Relaxed structures from a DFT study of a Si dangling bond (backed by two C and one N) near the interface of nitrided SiO2 on 4H-SiC(11-20)

They can include metastable forms and reference structures, such as a clean host or a free molecule. Learned potentials proposed many of the starting structures, and made any amorphous part.

A reaction's end (C68FH4N12O60Si107, net moment 1 μB), relaxed in r2SCAN:
252
Lattice="10.6618 0 0 0 10.0772 0 0.2082 1.0451 27.3764" pbc="T T T"
Si 2.633 0.173 0.594
C 2.722 2.133 0.558
Si 0.947 2.883 0.631
Si 8.014 0.403 0.723
Si 9.949 5.389 0.676
Si 6.195 7.818 0.707
C 6.301 9.692 0.698
Si 6.266 2.856 0.778
N 0.874 4.646 0.848
Si 4.586 5.289 0.773
Si 0.933 7.845 0.767
N 1.003 9.608 0.847
N 7.852 2.153 0.904
N 6.21 4.608 0.893
N 4.621 7.041 0.903
N 10.007 7.139 0.895
C 0.04 2.13 2.129
C 8.933 4.67 2.119
C 7.203 7.174 2.149
C 3.617 9.662 2.124
Si 0.073 0.242 2.167
Si 5.374 0.266 2.196
C 5.346 2.149 2.241
Si 3.581 2.747 2.198
Si 8.91 2.78 2.171
C 3.581 4.644 2.216
Si 1.818 5.276 2.198
Si 7.163 5.287 2.193
C 1.872 7.157 2.215
Si 3.643 7.756 2.204
Si 8.977 7.802 2.177
C 8.96 9.703 2.154
Si 2.718 0.221 3.707
Si 8.068 0.251 3.731
C 2.693 2.12 3.723
C 8.062 2.153 3.746
Si 0.917 2.754 3.718
C 0.933 4.647 3.744
Si 9.82 5.285 3.722
C 9.828 7.186 3.746
Si 6.296 7.801 3.729
C 0.937 9.689 3.736
C 6.285 9.693 3.725
Si 6.27 2.769 3.759
C 6.283 4.663 3.755
Si 4.493 5.277 3.758
C 4.515 7.178 3.763
Si 0.956 7.796 3.75
Si 0.059 0.242 5.279
Si 5.393 0.241 5.269
C 0.049 2.135 5.272
C 5.38 2.137 5.285
Si 3.599 2.753 5.271
Si 8.938 2.764 5.285
C 3.603 4.643 5.287
C 8.938 4.653 5.27
Si 1.825 5.275 5.281
Si 7.163 5.285 5.286
C 1.84 7.173 5.284
C 7.174 7.18 5.273
Si 3.619 7.799 5.287
Si 8.948 7.802 5.282
C 3.613 9.688 5.261
C 8.944 9.691 5.274
C 2.716 2.135 6.817
C 8.047 2.139 6.824
Si 0.94 2.759 6.813
Si 6.27 2.763 6.82
C 0.941 4.647 6.82
C 6.273 4.652 6.823
Si 4.495 5.279 6.822
Si 9.829 5.282 6.813
C 4.503 7.175 6.826
C 9.835 7.176 6.818
Si 0.95 7.798 6.818
Si 6.279 7.801 6.81
C 0.946 9.687 6.823
C 6.276 9.689 6.809
Si 2.722 10.318 6.811
Si 8.054 10.322 6.815
C 7.17 7.176 8.344
Si 5.388 10.321 8.346
C 5.381 2.138 8.352
C 10.714 2.134 8.355
Si 3.604 2.76 8.361
Si 8.937 2.759 8.363
C 3.606 4.649 8.359
C 8.939 4.648 8.354
Si 1.83 5.279 8.355
Si 7.164 5.283 8.357
C 1.839 7.174 8.351
Si 3.615 7.8 8.362
Si 8.947 7.799 8.352
C 3.61 9.69 8.356
C 8.944 9.688 8.355
Si 10.72 10.318 8.367
C 2.713 2.136 9.91
C 8.043 2.136 9.905
Si 0.934 2.754 9.898
Si 6.266 2.764 9.888
C 0.939 4.644 9.893
C 6.274 4.652 9.895
Si 4.499 5.282 9.893
Si 9.825 5.276 9.895
C 4.51 7.179 9.901
C 9.84 7.171 9.886
Si 0.957 7.795 9.887
Si 6.287 7.801 9.882
C 0.948 9.685 9.919
C 6.279 9.689 9.877
Si 2.724 10.317 9.905
Si 8.057 10.318 9.896
C 5.384 2.148 11.42
C 10.706 2.129 11.436
C 8.925 4.641 11.442
C 3.621 4.657 11.431
Si 1.835 5.269 11.424
Si 7.151 5.286 11.434
C 1.85 7.176 11.411
C 7.178 7.182 11.413
Si 3.632 7.8 11.446
Si 8.966 7.799 11.421
C 8.941 9.691 11.438
Si 5.4 10.323 11.41
Si 8.923 2.747 11.452
Si 3.594 2.765 11.453
C 3.612 9.697 11.453
Si 10.719 10.308 11.472
C 6.295 9.693 12.949
C 2.668 2.144 13.037
C 8.022 2.126 13.037
Si 0.897 2.723 13.002
Si 6.25 2.77 12.979
C 0.933 4.625 12.97
C 6.267 4.66 13.015
Si 4.482 5.29 12.994
Si 9.848 5.284 12.952
C 4.554 7.172 13.014
C 9.889 7.169 12.954
Si 0.996 7.789 12.969
Si 6.321 7.797 12.973
Si 2.706 10.336 13.003
Si 8.073 10.294 13.009
C 0.95 9.678 13.077
N 2.013 7.104 14.234
N 10.57 2.011 14.318
N 5.225 2.139 14.254
N 3.493 4.624 14.307
N 7.325 7.135 14.271
N 9.012 9.574 14.344
Si 1.884 5.369 14.406
Si 8.938 7.813 14.435
Si 5.348 10.452 14.371
Si 9.008 2.78 14.491
Si 3.645 2.871 14.47
C 9 4.662 14.544
Si 7.24 5.377 14.465
Si 3.588 7.82 14.48
C 3.648 9.685 14.479
Si 10.596 10.33 14.565
H 3.14 10.042 15.385
O 6.339 10.09 15.58
O 0.922 5.148 15.723
O 9.644 7.101 15.745
O 6.468 4.931 15.812
F 8.384 2.235 15.851
Si 9.985 5.492 15.92
O 4.167 7.312 15.91
O 3.147 2.519 15.998
O 0.44 9.913 16.084
O 4.151 4.686 17.11
Si 5.734 5.047 17.229
Si 6.376 10.009 17.164
Si 3.331 3.328 17.413
O 9.555 5.046 17.416
Si 4.624 7.586 17.434
O 5.122 9.107 17.625
O 7.762 9.346 17.595
Si 0.527 9.985 17.72
O 6.341 1.398 17.778
O 5.832 6.562 17.768
O 0.398 1.456 18.139
O 1.894 3.592 18.073
H 8.56 2.502 18.282
O 6.385 4.001 18.264
O 1.951 9.437 18.262
O 4.198 2.527 18.53
O 3.415 7.333 18.476
O 10.073 9.155 18.568
Si 5.809 2.564 18.727
Si 0.965 2.67 19.024
Si 9.886 5.029 18.998
Si 8.518 9.278 19.012
O 0.427 6.079 19.308
Si 2.739 8.517 19.344
O 10.372 3.567 19.495
O 7.883 8.007 19.781
O 8.624 5.484 19.916
O 8.259 10.569 19.966
O 3.936 9.328 20.064
O 6.291 2.317 20.233
O 1.847 2.146 20.269
O 1.778 7.931 20.511
Si 0.652 6.806 20.742
Si 8.427 6.861 20.77
Si 7.199 1.198 20.974
O 9.889 7.413 21.237
Si 4.557 9.773 21.484
O 6.142 10.138 21.472
Si 2.358 1.831 21.753
O 3.747 1.031 21.873
O 1.029 5.717 21.889
O 7.455 6.625 22.03
O 8.052 1.96 22.125
O 1.171 0.979 22.467
O 4.298 8.567 22.53
O 2.648 3.171 22.622
O 9.684 4.114 22.645
O 7.002 4.217 22.938
Si 8.327 3.277 23.037
Si 0.181 5.158 23.157
Si 6.837 5.793 23.291
O 5.301 6.299 23.56
Si 4.936 7.877 23.839
O 10.177 6.369 23.967
O 6.388 8.531 24.053
Si 1.02 10.848 24.064
Si 2.316 3.396 24.189
O 1.209 4.555 24.239
O 10.133 10.718 24.433
O 1.912 9.593 24.517
O 8.585 2.79 24.569
O 7.689 5.984 24.666
O 1.642 2.066 24.815
O 8.884 8.262 25.044
O 7.557 10.526 25.011
O 3.603 3.745 25.084
Si 9.096 6.662 25.11
O 4.005 8.221 25.132
Si 8.893 1.334 25.19
Si 7.428 8.936 25.192
Si 2.849 9.175 25.764
Si 4.044 3.995 26.614
O 9.537 6.126 26.574
O 6.904 8.4 26.619
O 3.393 10.493 26.61
O 9.17 1.316 26.777
O 5.596 3.476 26.826
H 0.41 3.618 26.774
O 4.112 5.623 26.84
O 1.884 8.372 26.788
H 5.97 11.083 27.183

A reaction's end (C68FH4N12O60Si107, net moment 1 μB), relaxed in HSE06:
252
Lattice="10.6618 0 0 0 10.0772 0 0.2082 1.0451 27.3764" pbc="T T T"
Si 2.632 0.174 0.614
C 2.722 2.137 0.585
Si 8.011 0.41 0.738
Si 0.949 2.888 0.656
Si 9.95 5.393 0.692
Si 6.198 7.822 0.726
C 6.301 9.696 0.715
Si 6.263 2.86 0.803
Si 4.591 5.292 0.802
Si 0.937 7.849 0.784
N 7.847 2.157 0.926
N 0.873 4.649 0.867
N 6.211 4.61 0.917
N 4.629 7.041 0.927
N 10.014 7.141 0.914
N 1.005 9.61 0.867
C 0.037 2.133 2.144
C 8.933 4.673 2.132
C 3.618 9.664 2.138
Si 0.074 0.244 2.182
Si 5.374 0.269 2.211
Si 3.58 2.749 2.217
Si 8.909 2.783 2.187
C 3.58 4.647 2.235
Si 1.817 5.279 2.214
Si 7.165 5.29 2.212
C 1.877 7.159 2.229
C 7.208 7.177 2.163
Si 3.648 7.758 2.221
Si 8.982 7.804 2.191
C 8.962 9.706 2.163
C 5.343 2.151 2.26
Si 2.718 0.224 3.717
Si 8.068 0.254 3.738
C 2.689 2.122 3.736
Si 0.915 2.757 3.729
Si 9.821 5.289 3.73
Si 6.299 7.804 3.738
C 0.938 9.692 3.747
C 6.286 9.696 3.735
C 8.061 2.157 3.756
Si 6.269 2.773 3.771
C 0.933 4.65 3.755
C 6.284 4.667 3.767
Si 4.494 5.28 3.771
C 4.519 7.181 3.775
C 9.832 7.19 3.755
Si 0.958 7.8 3.759
Si 0.058 0.246 5.285
Si 5.392 0.245 5.274
C 0.046 2.139 5.277
C 5.377 2.14 5.291
Si 3.597 2.756 5.278
Si 8.936 2.768 5.29
C 3.602 4.646 5.294
C 8.938 4.657 5.274
Si 1.826 5.279 5.287
Si 7.164 5.29 5.294
C 1.843 7.176 5.289
C 7.177 7.183 5.278
Si 3.62 7.803 5.294
Si 8.95 7.807 5.287
C 3.613 9.692 5.267
C 8.944 9.695 5.278
C 2.713 2.139 6.819
C 8.044 2.143 6.822
Si 0.938 2.763 6.814
Si 6.268 2.767 6.821
C 0.94 4.652 6.821
C 6.273 4.656 6.825
Si 4.496 5.283 6.825
Si 9.83 5.287 6.813
C 4.505 7.179 6.828
C 9.837 7.181 6.818
Si 0.951 7.803 6.819
Si 6.28 7.806 6.811
C 0.946 9.692 6.825
C 6.276 9.694 6.811
Si 2.72 10.323 6.812
Si 8.053 10.327 6.814
C 5.376 2.143 8.348
C 8.938 4.654 8.349
C 1.841 7.179 8.347
C 7.172 7.181 8.341
Si 8.947 7.804 8.347
C 8.943 9.693 8.35
Si 5.385 10.327 8.343
C 10.71 2.139 8.35
Si 3.601 2.765 8.358
Si 8.935 2.765 8.355
C 3.605 4.654 8.356
Si 1.83 5.284 8.352
Si 7.165 5.289 8.354
Si 3.615 7.805 8.36
C 3.609 9.695 8.353
Si 10.718 10.323 8.365
C 2.708 2.141 9.901
C 8.04 2.142 9.888
Si 0.93 2.76 9.89
Si 6.264 2.769 9.878
C 0.937 4.649 9.884
C 6.272 4.658 9.887
Si 4.499 5.288 9.886
Si 9.824 5.282 9.886
C 4.512 7.184 9.896
C 9.841 7.176 9.875
Si 0.956 7.801 9.879
Si 6.287 7.808 9.874
C 0.946 9.691 9.913
C 6.278 9.695 9.87
Si 2.721 10.322 9.898
Si 8.055 10.326 9.885
C 10.699 2.135 11.422
C 5.376 2.154 11.404
Si 3.589 2.771 11.439
Si 8.918 2.753 11.436
C 8.922 4.647 11.428
C 3.618 4.664 11.419
Si 1.833 5.275 11.412
Si 7.151 5.292 11.422
C 1.852 7.181 11.398
C 7.179 7.189 11.399
Si 3.631 7.805 11.438
Si 8.966 7.806 11.406
C 3.611 9.702 11.441
C 8.94 9.697 11.423
Si 5.397 10.33 11.399
Si 10.716 10.315 11.463
Si 9.846 5.291 12.934
C 9.893 7.179 12.929
Si 0.997 7.798 12.949
C 6.294 9.698 12.938
C 8.009 2.128 12.99
C 2.661 2.151 13.016
Si 0.883 2.728 12.988
Si 6.246 2.775 12.954
C 0.929 4.631 12.952
C 6.265 4.666 12.998
Si 4.481 5.297 12.977
C 4.555 7.179 13.005
Si 6.321 7.802 12.956
Si 2.702 10.344 12.984
Si 8.072 10.304 12.986
C 0.947 9.686 13.063
N 5.218 2.146 14.231
N 2.015 7.111 14.21
N 7.327 7.143 14.249
N 10.565 2.008 14.294
N 3.488 4.633 14.284
N 9.007 9.585 14.325
Si 5.34 10.463 14.348
Si 3.637 2.883 14.438
Si 1.879 5.379 14.38
Si 7.25 5.387 14.438
Si 8.94 7.822 14.404
Si 8.977 2.776 14.487
C 9.003 4.687 14.52
Si 3.583 7.83 14.466
C 3.645 9.695 14.46
Si 10.591 10.341 14.552
H 3.136 10.054 15.363
O 6.316 10.117 15.582
O 0.919 5.167 15.698
O 9.648 7.123 15.713
O 6.485 4.927 15.788
Si 9.984 5.515 15.893
O 4.143 7.342 15.913
O 3.132 2.545 15.966
O 0.44 9.925 16.07
O 4.178 4.686 17.094
Si 5.755 5.054 17.199
Si 6.357 9.994 17.157
H 7.98 1.945 17.346
F 8.902 2.092 17.256
Si 3.335 3.342 17.375
O 9.556 5.105 17.395
Si 4.628 7.584 17.43
O 5.097 9.123 17.631
O 7.723 9.319 17.608
O 6.432 1.429 17.739
O 5.857 6.573 17.722
Si 0.564 9.964 17.702
O 1.934 3.638 18.085
O 0.63 1.411 18.169
O 6.401 3.994 18.231
O 1.935 9.277 18.217
O 4.214 2.484 18.447
O 3.479 7.28 18.518
O 10.058 9.211 18.548
Si 5.802 2.572 18.698
Si 1.011 2.696 19.025
Si 9.888 5.014 18.97
Si 8.516 9.292 19.009
O 0.447 6.024 19.33
O 10.343 3.525 19.401
Si 2.74 8.451 19.35
O 7.922 8.017 19.797
O 8.631 5.479 19.893
O 8.229 10.59 19.943
O 3.896 9.322 20.068
O 6.267 2.314 20.2
O 1.861 2.274 20.327
O 1.798 7.864 20.527
Si 0.665 6.75 20.76
Si 8.445 6.846 20.763
Si 7.174 1.205 20.961
O 9.908 7.37 21.244
O 6.118 10.145 21.444
Si 4.534 9.778 21.475
Si 2.372 1.875 21.783
O 3.743 1.044 21.854
O 1.031 5.675 21.918
O 7.463 6.613 22.016
O 8.015 1.977 22.109
O 1.184 1.018 22.488
O 4.296 8.586 22.536
O 2.699 3.182 22.679
O 9.661 4.112 22.662
O 6.984 4.227 22.945
Si 8.3 3.279 23.04
Si 10.829 5.14 23.181
Si 6.836 5.806 23.287
O 5.303 6.321 23.551
Si 4.931 7.892 23.844
O 10.18 6.359 23.989
O 6.382 8.539 24.07
Si 1.022 10.864 24.08
Si 2.321 3.4 24.231
O 1.183 4.525 24.264
O 10.134 10.744 24.442
O 1.897 9.6 24.532
O 8.553 2.78 24.564
O 7.69 5.993 24.66
O 1.658 2.062 24.846
O 7.559 10.519 25.023
O 3.595 3.768 25.127
Si 9.094 6.662 25.123
O 3.993 8.237 25.13
O 8.878 8.259 25.054
Si 8.884 1.338 25.198
Si 7.425 8.934 25.208
Si 2.84 9.185 25.775
O 9.533 6.136 26.59
O 6.904 8.409 26.636
O 3.384 10.496 26.626
Si 4.044 4.005 26.652
O 9.156 1.335 26.784
H 0.42 3.624 26.795
O 1.882 8.382 26.802
O 5.593 3.483 26.853
O 4.115 5.63 26.873
H 5.97 11.086 27.201

A reaction's end (C68FH4N12O60Si107, net moment 1 μB), relaxed in HSE06:
252
Lattice="10.6618 0 0 0 10.0772 0 0.2082 1.0451 27.3764" pbc="T T T"
Si 2.635 0.169 0.615
C 2.724 2.13 0.581
Si 8.015 0.403 0.741
Si 0.951 2.881 0.655
Si 9.954 5.387 0.694
Si 6.201 7.814 0.727
C 6.305 9.688 0.718
Si 6.264 2.851 0.801
Si 4.593 5.282 0.797
Si 0.941 7.842 0.786
N 7.848 2.149 0.93
N 0.876 4.641 0.868
N 6.213 4.601 0.916
N 4.632 7.032 0.926
N 10.019 7.134 0.917
N 1.009 9.603 0.87
C 0.041 2.125 2.145
C 8.937 4.665 2.134
C 3.622 9.655 2.139
Si 0.078 0.236 2.184
Si 5.378 0.261 2.213
Si 3.583 2.741 2.214
Si 8.912 2.775 2.189
C 3.583 4.638 2.234
Si 1.82 5.27 2.215
Si 7.167 5.281 2.211
C 1.881 7.15 2.23
C 7.212 7.168 2.163
Si 3.652 7.749 2.22
Si 8.986 7.796 2.192
C 8.966 9.698 2.166
C 5.346 2.142 2.26
Si 2.722 0.215 3.717
Si 8.072 0.245 3.74
C 2.694 2.114 3.736
Si 0.92 2.748 3.73
Si 9.825 5.28 3.732
Si 6.304 7.795 3.739
C 0.942 9.683 3.749
C 6.29 9.687 3.736
C 8.065 2.147 3.76
Si 6.274 2.764 3.772
C 0.937 4.641 3.756
C 6.288 4.657 3.768
Si 4.498 5.271 3.77
C 4.524 7.171 3.775
C 9.836 7.181 3.757
Si 0.962 7.79 3.76
Si 0.064 0.236 5.287
Si 5.398 0.235 5.276
C 0.052 2.129 5.279
C 5.383 2.13 5.294
Si 3.602 2.747 5.279
Si 8.942 2.758 5.294
C 3.608 4.637 5.295
C 8.943 4.647 5.277
Si 1.831 5.269 5.288
Si 7.169 5.28 5.295
C 1.848 7.166 5.29
C 7.182 7.174 5.279
Si 3.625 7.793 5.295
Si 8.955 7.797 5.289
C 3.618 9.682 5.268
C 8.949 9.685 5.28
C 2.719 2.128 6.821
C 8.051 2.133 6.83
Si 0.944 2.752 6.816
Si 6.274 2.757 6.825
C 0.946 4.641 6.823
C 6.279 4.646 6.828
Si 4.502 5.273 6.826
Si 9.836 5.276 6.816
C 4.511 7.169 6.829
C 9.843 7.17 6.82
Si 0.957 7.793 6.82
Si 6.286 7.795 6.812
C 0.952 9.681 6.826
C 6.282 9.683 6.813
Si 2.727 10.313 6.814
Si 8.059 10.316 6.818
C 1.848 7.168 8.348
C 7.179 7.17 8.341
Si 5.393 10.316 8.346
C 5.385 2.132 8.354
C 10.718 2.128 8.352
Si 3.61 2.754 8.361
Si 8.942 2.753 8.364
C 3.612 4.643 8.358
C 8.944 4.642 8.354
Si 1.836 5.273 8.354
Si 7.171 5.277 8.357
Si 3.622 7.794 8.36
Si 8.954 7.792 8.35
C 3.616 9.684 8.354
C 8.95 9.682 8.354
Si 0.064 10.312 8.366
C 2.719 2.13 9.906
C 8.048 2.129 9.904
Si 0.941 2.748 9.89
Si 6.272 2.758 9.887
C 0.944 4.637 9.887
C 6.279 4.646 9.891
Si 4.506 5.276 9.888
Si 9.831 5.269 9.891
C 4.519 7.173 9.895
C 9.849 7.163 9.878
Si 0.964 7.789 9.88
Si 6.294 7.796 9.873
C 0.955 9.678 9.914
C 6.285 9.684 9.873
Si 2.73 10.311 9.899
Si 8.062 10.312 9.89
C 5.394 2.146 11.419
C 10.711 2.121 11.419
Si 8.931 2.737 11.448
Si 3.604 2.759 11.446
C 8.928 4.632 11.436
C 3.625 4.651 11.422
Si 1.84 5.263 11.414
Si 7.157 5.281 11.427
C 1.861 7.17 11.398
C 7.188 7.176 11.396
Si 3.641 7.794 11.437
Si 8.974 7.792 11.409
C 3.621 9.691 11.443
C 8.949 9.683 11.427
Si 5.407 10.322 11.402
Si 10.725 10.301 11.463
Si 9.849 5.277 12.943
C 9.902 7.161 12.933
C 6.304 9.685 12.937
C 2.668 2.137 13.02
C 8.038 2.111 13.033
Si 0.897 2.716 12.979
Si 6.269 2.771 12.982
C 0.934 4.618 12.955
C 6.27 4.662 13.005
Si 4.485 5.285 12.979
C 4.564 7.166 13.001
Si 1.006 7.783 12.95
Si 6.332 7.79 12.952
Si 2.711 10.33 12.985
Si 8.084 10.286 12.995
C 0.957 9.672 13.063
N 5.196 2.118 14.22
N 2.022 7.097 14.21
N 7.346 7.138 14.235
N 10.582 2.006 14.281
N 3.491 4.62 14.288
N 9.025 9.569 14.323
Si 1.884 5.367 14.384
Si 8.951 7.812 14.405
Si 5.345 10.432 14.35
Si 9.015 2.771 14.504
Si 3.625 2.873 14.453
C 9.002 4.661 14.54
Si 7.245 5.385 14.455
Si 3.593 7.812 14.461
C 3.648 9.675 14.459
Si 10.604 10.333 14.548
H 6.796 3.041 15
H 3.145 10.034 15.366
O 6.332 10.125 15.575
O 0.923 5.155 15.702
O 9.656 7.111 15.714
O 6.442 5.078 15.82
F 8.595 2.183 15.93
Si 9.99 5.507 15.901
O 4.168 7.323 15.898
O 3.15 2.537 15.989
O 0.445 9.929 16.072
O 4.139 4.703 17.105
Si 5.71 5.1 17.237
Si 6.352 10.031 17.159
Si 3.324 3.345 17.405
O 9.556 5.095 17.4
Si 4.587 7.62 17.428
O 5.075 9.147 17.594
O 7.707 9.331 17.612
Si 0.507 10.006 17.709
O 6.36 1.422 17.772
O 5.777 6.598 17.821
O 0.384 1.472 18.127
O 1.89 3.593 18.071
O 6.393 4.021 18.215
O 1.915 9.463 18.29
O 3.36 7.361 18.44
O 4.206 2.547 18.51
O 10.037 9.185 18.538
Si 5.814 2.596 18.701
Si 0.931 2.689 19.011
Si 9.869 5.052 18.981
Si 8.495 9.31 19.011
O 0.43 6.061 19.33
Si 2.71 8.526 19.346
O 10.308 3.566 19.433
O 7.888 8.056 19.821
O 8.608 5.524 19.889
O 8.244 10.621 19.937
O 3.929 9.303 20.062
O 6.302 2.373 20.207
O 1.785 2.199 20.288
O 1.768 7.924 20.517
Si 0.65 6.796 20.758
Si 8.426 6.882 20.773
Si 7.188 1.242 20.952
O 9.891 7.405 21.248
O 6.123 10.189 21.437
Si 4.547 9.795 21.465
O 3.719 1.049 21.816
Si 2.335 1.855 21.751
O 1.027 5.72 21.912
O 7.457 6.631 22.03
O 8.036 1.992 22.113
O 1.168 0.992 22.481
O 4.312 8.612 22.538
O 2.658 3.173 22.638
O 9.674 4.13 22.667
Si 8.314 3.292 23.045
O 6.995 4.238 22.954
Si 0.178 5.164 23.177
Si 6.837 5.816 23.296
O 5.303 6.331 23.556
Si 4.938 7.906 23.842
O 10.186 6.372 23.997
O 6.391 8.546 24.071
Si 1.016 10.86 24.075
Si 2.321 3.4 24.203
O 1.208 4.55 24.248
O 10.13 10.74 24.447
O 1.896 9.603 24.537
O 8.566 2.789 24.569
O 7.691 6.004 24.669
O 1.648 2.071 24.823
O 7.558 10.527 25.033
O 3.599 3.751 25.109
Si 9.098 6.67 25.129
O 3.998 8.244 25.128
O 8.884 8.268 25.066
Si 8.886 1.343 25.202
Si 7.429 8.94 25.213
Si 2.842 9.185 25.775
Si 4.045 3.994 26.638
O 9.535 6.134 26.593
O 6.905 8.406 26.636
O 3.386 10.497 26.626
O 9.161 1.335 26.788
H 0.421 3.618 26.795
O 1.889 8.378 26.804
O 5.594 3.474 26.85
O 4.117 5.619 26.866
H 5.974 11.079 27.204
